Relaxed surfaces of HfCu3Ta6O19 (P63/m)

Miller indices refer to the conventional cell with roughly a = 6.3 Å, c = 20.2 Å. A slab's termination, or an adsorbate's site, needn't be the most stable one. Unless it was free, the lattice is the bulk crystal's, which may come from another functional.

A (10-10) slab (12 Cu, 4 Hf, 76 O and 24 Ta atoms, net moment 4 μB), relaxed in r2SCAN with the first 44 atoms held:
116
Lattice="6.2588 0 0 0 20.2846 0 0 0 24.9413" pbc="T T F"
O 2.358 13.267 10.267
O 2.358 17.16 10.267
Cu 1.565 0 10.687
Cu 4.694 0 10.687
Cu 1.565 10.142 10.687
Cu 4.694 10.142 10.687
O 0.772 3.125 11.107
O 0.772 7.018 11.107
O 0.659 15.213 11.518
O 3.129 2.928 11.591
O 3.129 7.214 11.591
Ta 0.879 13.321 11.581
O 4.661 13.267 11.584
Ta 0.879 17.106 11.581
O 4.661 17.16 11.584
Ta 5.126 3.179 11.728
Ta 5.126 6.963 11.728
O 0.656 11.297 11.781
O 0.656 19.13 11.781
O 4.961 5.071 11.887
O 5.187 1.155 12.021
O 5.187 8.988 12.021
O 2.369 13.267 12.92
O 2.369 17.16 12.92
O 1.957 5.071 13.029
O 1.728 1.155 13.157
O 1.728 8.988 13.157
Ta 2.012 3.179 13.251
Ta 2.012 6.963 13.251
Hf 0 0 13.397
Cu 3.129 0 13.397
O 0 3.175 13.397
O 0 6.967 13.397
Hf 0 10.142 13.397
Cu 3.129 10.142 13.397
O 0 13.317 13.397
O 0 17.109 13.397
Ta 4.246 13.321 13.544
Ta 4.246 17.106 13.544
O 4.531 11.297 13.637
O 4.531 19.13 13.637
O 4.302 15.213 13.766
O 3.89 3.125 13.874
O 3.89 7.018 13.874
O 2.302 0.072 6.789
O 2.302 10.07 6.789
Cu 0.483 10.261 7.167
Cu 0.483 20.166 7.167
O 5.112 5.071 7.296
O 0.683 12.179 7.251
O 0.683 18.248 7.251
O 5.411 1.321 7.388
O 5.411 8.821 7.388
O 1.061 15.213 7.773
O 3.311 2.713 7.909
O 3.311 7.43 7.909
O 3.31 13.303 7.949
O 3.31 17.124 7.949
Ta 5.226 3.246 7.97
Ta 5.226 6.897 7.97
Hf 3.541 0.574 8.067
Hf 3.541 9.568 8.067
Ta 1.467 13.415 8.288
Ta 1.467 17.012 8.288
O 0.761 3.268 8.496
O 0.761 6.874 8.496
O 4.236 11.243 9.272
O 4.236 19.184 9.272
O 4.388 15.213 9.529
O 2.394 1.18 9.626
O 2.394 8.962 9.626
O 2.57 5.071 9.653
O 0.027 13.194 9.66
Ta 4.29 13.271 9.683
O 0.027 17.233 9.66
Ta 4.29 17.156 9.683
Ta 2.245 3.178 9.77
O 4.729 3.279 9.772
O 4.729 6.864 9.772
Ta 2.245 6.964 9.77
O 0.951 11.319 14.943
O 0.951 19.108 14.943
O 1.288 15.213 14.99
O 3.104 13.082 15.144
O 3.104 17.345 15.144
O 5.697 1.047 15.219
O 1.55 3.29 15.154
O 5.482 5.071 15.206
O 1.55 6.852 15.154
O 5.697 9.095 15.219
Ta 0.995 13.33 15.263
Ta 0.995 17.097 15.263
Ta 5.377 3.196 15.37
Ta 5.377 6.947 15.37
O 5.434 13.474 15.808
O 5.434 16.953 15.808
Cu 1.202 0.218 16.231
Cu 1.202 9.924 16.231
O 3.818 3.09 16.44
O 3.818 7.052 16.44
Cu 4.913 10.323 16.45
Cu 4.913 20.104 16.45
Ta 3.718 13.359 16.939
Ta 3.718 17.068 16.939
Ta 1.963 3.235 16.985
Ta 1.963 6.907 16.985
O 0.023 3.188 17.075
O 0.023 6.954 17.075
O 1.765 13.284 17.064
O 1.765 17.142 17.064
O 1.951 1.369 17.402
O 1.951 8.774 17.402
O 4.261 11.719 17.526
O 4.261 18.708 17.526
O 3.964 15.213 17.565
O 2.125 5.071 17.68

A (10-10) slab (12 Cu, 4 Hf, 76 O and 24 Ta atoms, net moment 3.5 μB), relaxed in r2SCAN with the first 44 atoms held:
116
Lattice="6.2588 0 0 0 20.2846 0 0 0 25.8406" pbc="T T F"
O 5.499 13.267 11.067
O 5.499 17.16 11.067
O 5.086 5.071 11.175
O 4.857 1.155 11.304
O 4.857 8.988 11.304
Ta 5.142 3.179 11.398
Ta 5.142 6.963 11.398
Cu 0 0 11.544
Hf 3.129 0 11.544
O 3.129 3.175 11.544
O 3.129 6.967 11.544
Cu 0 10.142 11.544
Hf 3.129 10.142 11.544
O 3.129 13.317 11.544
O 3.129 17.109 11.544
Ta 1.117 13.321 11.69
Ta 1.117 17.106 11.69
O 1.402 11.297 11.784
O 1.402 19.13 11.784
O 1.172 15.213 11.913
O 0.76 3.125 12.021
O 0.76 7.018 12.021
O 4.201 11.297 12.92
O 4.201 19.13 12.92
O 4.427 15.213 13.054
O 2.473 1.155 13.16
O 2.473 8.988 13.16
Ta 4.262 13.321 13.213
Ta 4.262 17.106 13.213
O 4.727 3.125 13.357
Ta 2.25 3.179 13.36
O 2.47 5.071 13.423
Ta 2.25 6.963 13.36
O 4.727 7.018 13.357
O 0 13.07 13.351
O 0 17.357 13.351
O 2.358 13.267 13.834
O 2.358 17.16 13.834
Cu 1.565 0 14.254
Cu 4.694 0 14.254
Cu 1.565 10.142 14.254
Cu 4.694 10.142 14.254
O 0.772 3.125 14.674
O 0.772 7.018 14.674
O 1.52 17.797 6.825
O 0.939 14.945 7.24
O 5.433 5.033 7.39
O 5.125 8.573 7.444
O 1.078 11.324 7.452
O 5.454 1.339 7.709
O 1.39 3.179 7.853
O 1.349 6.983 7.878
O 3.096 13.207 7.866
Ta 0.773 16.699 7.931
Ta 5.761 3.208 7.995
Ta 5.668 6.922 8.004
Ta 1.159 13.105 7.957
O 5.241 17.282 8.295
Cu 4.458 9.954 8.541
O 5.555 13.153 8.523
Cu 4.54 0.04 8.666
Cu 1.662 10.095 8.651
Cu 0.572 0.641 9.09
O 3.971 3.248 9.094
O 3.939 6.812 9.119
Ta 4 13.233 9.575
O 3.878 15.244 9.597
O 1.727 17.015 9.596
Ta 2.191 3.21 9.746
Ta 2.131 6.959 9.717
O 0.063 3.097 9.791
O 0.025 7.199 9.789
O 3.82 11.219 9.819
O 1.584 13.278 9.785
Ta 4.003 17.096 9.763
O 3.739 19.119 9.84
O 1.878 5.071 9.979
O 2.166 8.947 10.027
O 2.103 1.21 10.072
O 4.675 17.064 15.141
O 0.58 19.032 15.115
Ta 0.9 13.317 15.197
O 4.675 13.455 15.15
Ta 0.898 17.094 15.225
O 3.135 2.982 15.256
Ta 5.133 3.117 15.304
Ta 5.127 6.978 15.321
O 3.118 7.082 15.297
O 0.737 11.328 15.328
O 0.552 15.215 15.272
O 5.005 5.044 15.431
O 5.068 1.072 15.675
O 5.165 9.095 15.69
O 1.51 0.853 16.019
O 2.416 13.479 16.439
O 2.421 17.129 16.431
Ta 1.701 2.843 16.677
Ta 1.71 6.593 16.692
Hf 5.819 10.71 16.895
Hf 6.168 19.874 16.857
O 6.084 2.984 17.017
O 2 4.747 16.992
O 6.084 6.925 16.983
O 6.128 12.921 17.005
Ta 4.223 13.521 16.968
Ta 4.236 17.194 16.965
O 6.177 17.607 16.989
O 4.158 19.07 17.521
O 4.33 15.344 17.628
O 4.069 11.662 17.668
Cu 2.81 0.19 17.902
O 2.488 7.502 17.941
Cu 2.479 10.778 17.984
O 2.605 2.037 18.052
O 0.809 10.154 18.142
O 1.078 19.966 18.339

A (10-11) slab (12 Cu, 4 Hf, 76 O and 24 Ta atoms, net moment 3.8 μB), relaxed in r2SCAN with the first 45 atoms held:
116
Lattice="6.2588 0 0 3.1294 20.9963 0 0 0 26.6483" pbc="T T F"
Ta 2.25 4.859 11.237
O 4.727 4.912 11.248
Ta 7.376 11.433 11.265
O 0.772 0.811 11.515
O 2.473 6.866 11.566
O 5.499 15.302 11.654
O 3.129 0.497 11.932
O 4.201 9.16 11.931
O 8.316 19.669 11.89
O 7.431 13.203 11.968
Ta 5.126 0.704 12.129
O 3.129 15.13 12.102
Ta 7.376 15.089 12.242
O 0.772 4.573 12.52
Ta 4.262 11.039 12.737
O 4.961 2.491 12.771
O 6.259 10.762 12.804
Cu 1.565 7.7 12.921
Cu 4.694 7.7 12.921
O 7.66 17.02 12.855
Hf 3.129 18.198 12.921
Cu 6.259 18.198 12.921
O 3.129 4.638 13.038
O 4.857 19.375 12.987
Ta 5.126 4.36 13.106
O 4.427 12.909 13.071
O 2.358 10.827 13.322
Ta 2.012 0.31 13.601
O 6.259 0.269 13.741
Ta 4.262 14.696 13.714
O 1.957 2.196 13.874
O 5.187 6.24 13.912
O 6.259 14.903 13.911
O 4.201 16.727 13.953
O 3.89 0.097 14.189
O 6.915 8.533 14.276
O 2.358 14.588 14.327
Ta 2.012 3.967 14.578
O 4.661 10.487 14.594
Ta 7.138 10.54 14.606
O 6.259 3.932 14.72
O 8.732 18.896 14.781
O 1.728 5.946 15.01
O 6.918 12.384 15.033
O 3.89 3.858 15.194
O 5.367 19.906 6.499
Cu 3.724 20.527 6.859
O 5.241 0.256 7.34
O 2.78 12.079 7.62
O 7.278 14.73 7.554
O 5.676 11.992 7.877
Ta 7.373 12.868 7.919
Hf 6.588 20.212 7.869
O 5.111 3.725 8.339
O 3.216 1.281 8.368
O 7.366 18.304 8.523
Ta 5.178 1.838 8.551
O 3.097 16.27 8.594
Ta 7.441 16.324 8.694
O 0.705 1.615 9.044
O 3.799 9.919 9.054
Ta 4.171 11.787 9.166
O 5.6 16.191 9.241
O 3.163 5.44 9.484
Ta 5.092 5.355 9.491
O 4.985 7.338 9.546
O 4.012 13.733 9.636
O 5.53 20.258 9.611
O 7.533 12.668 9.661
O 6.919 5.22 10.028
Cu 6.398 8.393 10.101
Ta 2.236 1.208 10.236
Ta 4.022 15.579 10.215
Cu 7.914 18.922 10.232
O 4.684 1.332 10.289
Hf 3.303 8.427 10.329
O 7.861 15.615 10.383
Cu 4.715 18.817 10.363
O 5.561 11.424 10.547
O 1.502 9.512 10.58
O 2.517 3.023 10.719
O 3.139 11.521 11.019
O 3.756 17.436 11.073
O 4.674 20.822 15.448
Cu 7.69 17.535 15.514
Ta 7.125 14.285 15.569
Cu 5.087 17.276 15.635
Ta 8.511 20.71 15.622
Hf 6.196 7.008 15.664
O 4.833 14.084 15.716
O 2.459 10.12 15.759
Cu 2.912 6.996 15.947
O 5.568 1.613 15.993
O 6.726 16.097 16.116
O 1.536 3.266 16.383
O 4.414 8.019 16.384
Ta 4.278 9.985 16.354
O 6.194 10.022 16.35
Ta 5.468 3.373 16.505
O 6.952 20.472 16.676
O 5.423 5.461 16.896
O 8.323 13.893 17.019
O 1.366 7.392 17.084
O 5.191 18.419 17.08
Ta 5.092 20.266 17.181
Ta 3.886 13.386 17.262
O 3.156 20.257 17.286
O 4.117 11.513 17.524
O 3.88 3.135 17.664
Cu 3.944 5.071 18.069
Ta 1.948 2.836 18.161
Cu 1.698 6.023 18.202
O 6.36 3.177 18.334
O 2.08 0.969 18.35
O 4.557 14.183 18.629
O 2.417 4.595 19.085
